Relaxed structures: amorphous Hf51Sr34La15 oxide

A learned potential made each cell by melting and quenching, and DFT then relaxed it at 0 K.

A cell of the glass, with its volume free (Hf20La6O63Sr14), relaxed in r2SCAN+rVV10:
103
Lattice="11.5953 0 0 0 11.5953 0 0 0 11.5953" pbc="T T T"
Hf 7.032 4.366 0.025
O 10.859 7.045 0.017
O 0.967 9.293 0.06
O 5.305 5.457 0.24
Hf 0.195 5.339 0.436
La 5.297 9.629 0.378
La 8.529 7.651 0.468
O 8.561 0.781 0.555
O 5.98 2.835 0.854
O 10.067 9.503 0.915
O 8.137 5.322 1.323
Sr 3.316 6.755 1.299
O 6.03 0.146 1.393
O 11.399 3.694 1.57
Hf 0.016 8.316 1.669
O 1.038 6.544 1.928
O 6.939 8.549 1.894
O 2.419 0.429 2.17
O 3.919 9.15 2.293
Sr 8.938 10.978 2.402
O 3.186 3.385 2.671
La 5.059 1.826 2.799
O 10.064 7.406 2.774
Sr 9.847 4.789 3.043
Sr 6.231 6.361 3.034
O 10.65 1.087 3.166
O 1.05 9.237 3.154
La 1.305 2.073 3.331
Hf 2.768 10.402 3.374
O 3.773 6.14 3.585
Sr 6.175 9.705 3.849
O 4.503 11.458 3.902
O 8.66 3.015 4.014
O 5.73 4.087 3.951
O 8.829 9.222 4.349
Hf 3.737 4.411 4.535
Sr 1.777 7.205 4.457
O 8.094 6.07 4.678
O 11.175 6.001 4.797
Hf 9.663 7.408 4.759
O 8.404 0.059 4.855
O 2.085 0.182 4.949
Hf 9.881 1.584 4.912
O 6.128 1.685 5.044
O 11.393 2.974 5.195
Hf 7.173 3.437 5.21
O 3.297 9.376 5.232
O 3.465 2.392 5.273
O 5.874 7.691 5.333
O 1.944 4.937 5.627
Hf 4.089 0.539 5.779
O 10.872 0.062 6.02
O 10.929 8.617 6.019
Hf 9.502 10.172 5.982
O 5.738 10.552 6.113
O 4.475 5.027 6.337
Hf 11.523 4.729 6.355
Hf 7.119 0.516 6.483
O 8.355 2.184 6.541
Hf 7.09 6.598 6.506
Sr 1.273 10.061 6.563
Hf 4.614 8.699 6.663
O 8.524 7.995 6.797
Sr 1.338 1.769 6.921
O 7.078 4.58 6.875
O 9.822 5.548 7.063
O 2.938 7.619 7.217
O 8.403 10.914 7.45
O 5.484 1.164 7.508
Hf 2.926 5.578 7.482
O 3.04 0.151 7.566
O 11.308 3.265 7.915
O 0.846 5.75 7.999
O 5.907 7.341 7.981
Sr 5.186 3.476 8.229
O 2.541 3.597 8.196
La 10.536 7.431 8.277
O 4.665 9.682 8.399
Sr 8.89 3.804 8.492
O 0.285 9.3 8.842
Sr 7.258 9.348 8.792
Hf 4.545 0.072 9.116
O 4.079 5.501 9.127
Hf 0.932 3.924 9.418
Sr 2.548 8.753 9.593
O 7.093 5.301 9.841
O 9.362 8.711 9.852
Hf 5.478 6.645 10.031
O 6.348 11.224 10.121
O 4.86 1.853 10.156
O 10.754 4.372 10.464
O 11.023 0.155 10.632
O 1.301 2.427 10.649
O 7.967 2.798 10.611
Hf 10.889 9.815 10.589
O 3.522 10.795 10.572
O 6.703 8.112 10.717
O 1.812 5.188 10.954
O 4.105 7.792 10.965
Hf 6.761 1.181 11.389
Sr 1.725 0.199 11.528
Sr 3.592 3.495 11.493
La 10.268 2.143 11.568

A cell of the glass, with its volume free (Hf20La6O62Sr13), relaxed in r2SCAN+rVV10:
101
Lattice="11.57 0 0 0 11.57 0 0 0 11.57" pbc="T T T"
O 11.461 10.874 0.018
Sr 6.358 2.084 0.213
O 9.121 3.208 0.445
O 7.866 6.049 0.359
Hf 11.192 3.884 0.506
Hf 9.782 6.858 1.15
O 11.462 1.879 1.151
Sr 3.371 11.238 1.217
O 5.099 4.104 1.3
O 3.194 2.055 1.405
O 1.346 4.012 1.47
O 11.373 7.995 1.492
O 9.278 10.584 1.633
O 10.729 5.288 1.981
Sr 1.569 6.204 2.251
Sr 9.054 1.345 2.416
O 3.973 7.166 2.363
Sr 7.238 9.454 2.365
O 6.081 1.653 2.627
Hf 1.47 2.288 2.618
Sr 6.239 5.832 2.611
O 8.472 7.122 2.657
La 11.425 10.092 2.744
Hf 4.447 2.958 2.786
O 1.503 0.24 2.878
O 4.89 10.341 2.976
O 2.714 3.631 3.69
O 11.548 2.702 3.886
O 7.531 11.32 3.986
Hf 5.582 0.288 4.098
Sr 10.203 4.674 4.113
La 3.896 8.498 4.147
O 10.377 0.208 4.247
O 3.886 1.38 4.208
O 9.252 9.169 4.242
O 5.497 4.01 4.301
O 1.518 9.114 4.382
O 6.415 7.957 4.49
O 8.741 2.584 4.569
Hf 8.44 7.378 4.7
O 7.973 5.296 4.852
Hf 7.116 3.467 5.334
O 10.395 6.743 5.294
Hf 8.916 10.809 5.321
Sr 2.282 11.477 5.342
Hf 10.607 1.922 5.466
O 4.839 10.603 5.765
O 6.128 1.611 5.869
Sr 3.692 3.247 5.93
O 3.03 7.317 6.114
La 0.56 7.943 6.296
O 10.578 3.704 6.388
O 0.589 1.182 6.586
O 10.45 9.803 6.598
O 8.117 7.568 6.725
O 9.556 0.705 6.811
O 7.706 10.205 6.838
La 5.964 8.591 6.89
O 7.043 4.038 7.24
Hf 5.226 0.41 7.28
O 3.534 1.258 7.27
La 9.339 5.508 7.36
O 5.303 6.505 7.517
Hf 11.235 11.339 7.793
O 1.298 5.849 7.885
Hf 3.213 6.439 7.894
O 1.346 10.174 7.913
Hf 9.087 8.953 7.957
Sr 0.515 3.406 8.247
O 10.457 7.512 8.199
O 3.95 4.52 8.547
Hf 5.942 4.999 8.738
O 4.73 10.278 8.667
Sr 8.53 1.717 8.797
O 6.38 0.728 8.874
O 2.914 8.022 9.037
O 9.685 3.888 9.088
O 7.341 8.936 9.127
O 7.842 6.037 9.187
O 10.014 10.292 9.176
O 11.058 1.154 9.27
Hf 2.808 10.172 9.345
O 6.85 3.647 10.047
Sr 0.52 7.238 10.081
O 2.29 0.388 10.214
Hf 6.297 10.682 10.153
O 5.496 6.386 10.29
O 0.831 3.146 10.579
Hf 8.578 4.573 10.6
Hf 7.228 7.463 10.584
O 8.057 11.522 10.834
Hf 0.592 1.076 10.902
O 10.423 5.61 11.064
Sr 3.114 3.949 11.24
O 9.131 8.31 11.245
O 2.695 9.49 11.187
Hf 9.593 10.287 11.261
O 5.231 0.047 11.413
O 2.206 6.185 11.463
O 6.185 8.916 11.543
La 3.924 7.607 11.562

A cell of the glass, with its volume free (Hf20La6O63Sr14), relaxed in r2SCAN+rVV10:
103
Lattice="11.6793 0 0 0 11.6793 0 0 0 11.6793" pbc="T T T"
La 2.648 6.996 0.04
O 6.808 9.037 0.153
O 5.096 6.447 0.288
O 3.695 9.103 0.311
O 7.308 0.126 0.367
O 10.146 0.964 0.629
Hf 8.135 1.967 0.645
O 9.617 7.597 0.556
O 0.959 8.746 0.615
Hf 0.547 4.33 0.678
O 2.506 4.593 0.7
Hf 2.162 10.346 0.973
O 3.918 11.582 1.043
O 8.193 4.021 1.197
O 6.206 2.193 1.459
La 5.855 4.489 1.543
Sr 8.578 10.034 1.635
O 0.796 0.108 1.737
O 0.375 2.602 1.685
O 10.593 4.976 1.76
Hf 5.617 0.31 1.911
La 5.422 8.229 1.857
Sr 2.731 1.948 2.412
Hf 10.02 6.9 2.406
O 3.123 7.271 2.449
Hf 10.803 1.293 2.567
O 8.795 1.776 2.588
O 6.252 10.286 2.749
O 4.024 3.943 3.033
Hf 9.062 3.885 3.083
O 5.52 6.317 3.154
O 11.45 7.905 3.18
O 2.193 9.969 3.162
O 8.643 8.102 3.308
O 4.725 0.821 3.596
O 10.499 11.188 3.616
O 7.262 4.028 3.796
Hf 3.697 5.677 3.848
Hf 1.744 7.968 3.757
O 9.53 5.645 4.007
O 10.518 2.77 4.089
O 1.673 5.954 4.216
O 1.338 1.13 4.308
Hf 0.673 10.922 4.267
Sr 5.438 2.783 4.729
Sr 4.552 10.297 4.749
Sr 7.217 6.253 4.87
O 3.127 8.077 5.249
La 9.853 8.717 5.232
Sr 11.666 4.68 5.347
O 0.565 9.143 5.251
O 4.57 5.198 5.572
Sr 9.591 1.034 5.749
O 6.128 8.634 5.779
O 2.885 2.812 5.862
O 8.589 10.561 5.966
O 0.102 11.586 6.191
Hf 1.433 1.522 6.338
O 10.827 6.714 6.554
O 8.009 5.161 6.829
O 5.491 11.218 6.865
Sr 4.665 7.268 6.99
Sr 1.347 7.682 6.982
Hf 7.097 9.848 6.994
O 5.369 2.598 7.115
O 0.04 2.682 7.214
Hf 3.664 4.169 7.208
O 2.135 5.438 7.186
O 8.397 8.111 7.34
O 2.577 0.267 7.411
Hf 9.295 6.277 7.743
Hf 4.443 1.012 7.856
O 8.975 1.698 7.925
O 5.16 5.171 8.168
Sr 7.158 3.566 8.459
O 10.048 4.542 8.634
O 3.178 2.824 8.72
Sr 0.737 10.706 8.744
Hf 10.432 2.591 8.868
O 7.192 10.135 8.998
Sr 0.685 5.394 9.089
O 5.189 7.9 9.356
O 0.988 8.218 9.357
O 5.029 0.635 9.62
O 10.084 7.001 9.551
O 11.257 0.902 9.662
O 7.402 5.898 9.838
Sr 8.82 0.034 9.872
O 3.138 5.435 9.946
Hf 5.386 5.99 9.986
La 8.057 8.229 10.085
O 10.096 9.704 10.395
O 8.76 2.577 10.469
La 5.213 10.216 10.49
Hf 3.38 3.524 10.608
O 11.641 3.39 10.678
O 5.292 3.915 10.837
Hf 11.269 8.154 10.853
O 1.53 11.193 10.943
Sr 9.375 5.071 11.042
O 0.338 6.146 11.4
Hf 0.504 1.183 11.482
O 2.284 2.108 11.524
